Relaxed point defects in Ba8ScTa4Hf3O24 (P4/mmm)

Each is one defect in a periodic cell, named by the atoms that it adds and removes. Nearby atoms may have rearranged, and its site needn't be the most stable one. Unless it was free, the lattice is the bulk crystal's, which may come from another functional.

One O vacancy (Ba16Hf6O47Sc2Ta8), relaxed in r2SCAN:
79
Lattice="-8.2558 -8.2558 0 0 8.2558 8.2738 -16.5116 16.5116 16.5475" pbc="T T T"
O -8.11 -4.128 2.063
Ba -6.198 -1.976 2.12
O -10.309 -4.128 4.134
Hf -8.238 -4.128 4.111
O -8.271 -2.017 4.149
O -6.244 0 4.137
O -4.11 2.056 4.137
Hf -4.139 4.128 4.159
O -8.274 -0.001 6.135
O -12.367 0.012 6.247
Ba -6.198 1.976 6.154
O -8.11 4.128 6.211
O -4.246 4.128 6.241
Ba -10.229 2.119 6.304
Ba -2.108 6.151 6.282
O -10.394 0.014 8.274
Sc -8.235 0.025 8.274
O -14.382 0.115 8.274
O -12.402 2.079 8.274
O -8.12 2.134 8.274
Ta -12.372 4.128 8.274
O -10.482 4.128 8.274
Ta -7.571 4.128 8.274
Ta -4.766 4.128 8.274
O -8.12 6.122 8.274
O -4.279 6.25 8.274
Sc -8.235 8.231 8.274
Ta -4.145 8.236 8.274
Ba -10.229 2.119 10.244
Ba -10.229 6.137 10.244
Ba -14.463 2.06 10.314
O -12.406 4.128 10.288
O -4.111 8.267 10.3
O -8.274 8.257 10.413
O -14.451 4.128 12.286
O -16.527 6.239 12.398
O -12.365 6.2 12.411
O -14.499 8.256 12.411
Hf -12.356 8.256 12.411
O -10.275 8.256 12.411
Ta -8.279 8.256 12.411
O -12.365 10.312 12.411
O -8.271 10.273 12.398
O -10.309 12.384 12.414
Hf -8.238 12.384 12.437
Ba -14.453 6.279 14.428
O -16.53 8.257 14.409
O -20.623 8.244 14.521
Ba -14.463 10.316 14.508
O -16.501 12.384 14.531
O -12.406 12.384 14.534
Ba -14.463 14.452 14.508
Ba -18.619 10.36 14.556
Ba -10.229 14.393 14.577
Ta -20.657 8.276 16.547
O -20.791 10.262 16.547
O -16.498 10.387 16.547
O -18.456 12.384 16.547
Ta -16.555 12.384 16.547
O -14.447 12.384 16.547
O -16.498 14.38 16.547
O -12.402 14.433 16.547
O -14.382 16.396 16.547
O -10.394 16.498 16.547
Ba -18.619 10.36 18.539
Ba -18.619 14.407 18.539
O -20.758 12.384 18.581
O -16.501 12.384 18.564
Ba -14.463 14.452 18.587
O -12.367 16.5 18.574
O -16.53 16.51 18.686
Ba -14.453 18.488 18.667
Hf -20.65 12.384 20.663
O -20.621 14.456 20.684
Hf -20.612 16.512 20.684
O -18.531 16.512 20.684
Ta -16.535 16.512 20.684
O -16.527 18.529 20.697
O -14.451 20.639 20.809
